Relaxed structures: Pm-3m NbRh3(111) on Fm-3m Rh(111)

1 cell of NbRh3(111) on 4 of Rh(111), with [1-10] along [10-1]; the film is strained by −1.7% and −1.7% in the plane and +1.2% along its normal. The learned potential PET-MAD placed the film on the substrate, for up to three pairs of terminations. DFT then relaxed up to 6 Å on each side of the interface, with the rest of the substrate held and the rest of the film rigid, and the same atoms of each slab alone.

The interface (6 Nb and 42 Rh atoms), relaxed in r2SCAN+rVV10:
48
Lattice="5.3662 0 0 -2.6831 4.6473 0 0 0 38.4" pbc="T T F"
Rh 1.344 0.774 7.071
Rh 4.027 0.774 7.071
Rh 0.002 3.098 7.071
Rh 2.685 3.098 7.071
Rh 0.001 1.547 9.21
Rh 2.684 1.547 9.21
Rh -1.341 3.871 9.21
Rh 1.342 3.871 9.21
Rh 0.006 0.005 11.373
Rh 2.689 0.005 11.373
Rh -1.336 2.328 11.373
Rh 1.347 2.328 11.373
Rh 1.348 0.779 13.561
Rh 4.033 0.778 13.554
Rh 0.008 3.102 13.587
Rh 2.689 3.102 13.561
Rh 2.698 1.549 15.701
Rh 0.011 1.554 15.758
Rh -1.333 3.877 15.762
Rh 1.351 3.873 15.757
Rh 0.002 0.009 17.904
Rh 2.68 0.01 17.964
Rh -1.344 2.337 17.964
Rh 1.342 2.333 17.968
Rh 1.347 0.777 20.163
Rh 4.038 0.778 20.161
Nb 0.015 3.1 20.178
Rh 2.693 3.107 20.164
Rh 0.008 1.553 22.411
Nb 2.69 1.556 22.368
Rh -1.33 3.877 22.411
Rh 1.352 3.88 22.411
Rh 2.693 0.007 24.648
Rh -1.333 2.328 24.648
Rh 1.352 2.329 24.646
Nb 0.014 0.003 24.666
Rh 1.35 0.78 26.886
Rh 4.033 0.78 26.886
Nb 0.009 3.104 26.886
Rh 2.692 3.104 26.886
Rh 0.009 1.558 29.12
Rh -1.332 3.876 29.12
Rh 1.346 3.879 29.12
Nb 2.688 1.558 29.229
Nb 0.012 0.007 31.261
Rh 2.687 0.024 31.355
Rh 1.365 2.329 31.357
Rh 4.022 2.319 31.358

The strained slab of Pm-3m NbRh3(111) alone (6 Nb and 18 Rh atoms), relaxed in r2SCAN+rVV10:
24
Lattice="5.3662 0 0 -2.6831 4.6473 0 0 0 25.6" pbc="T T F"
Rh 1.368 0.784 7.211
Rh 4.041 0.778 7.221
Rh 2.699 3.089 7.212
Nb 0.019 3.1 7.314
Nb 2.692 1.556 9.314
Rh -1.329 3.878 9.45
Rh 0.011 1.558 9.454
Rh 1.351 3.877 9.454
Nb 0.015 0.005 11.714
Rh 2.696 0.011 11.674
Rh -1.333 2.326 11.674
Rh 1.359 2.326 11.67
Rh 1.352 0.782 13.912
Rh 4.035 0.782 13.912
Nb 0.01 3.105 13.912
Rh 2.693 3.105 13.912
Rh 0.01 1.56 16.146
Rh -1.331 3.877 16.146
Rh 1.347 3.881 16.146
Nb 2.69 1.559 16.255
Nb 0.013 0.008 18.287
Rh 2.688 0.025 18.381
Rh 1.366 2.33 18.383
Rh 4.024 2.321 18.384
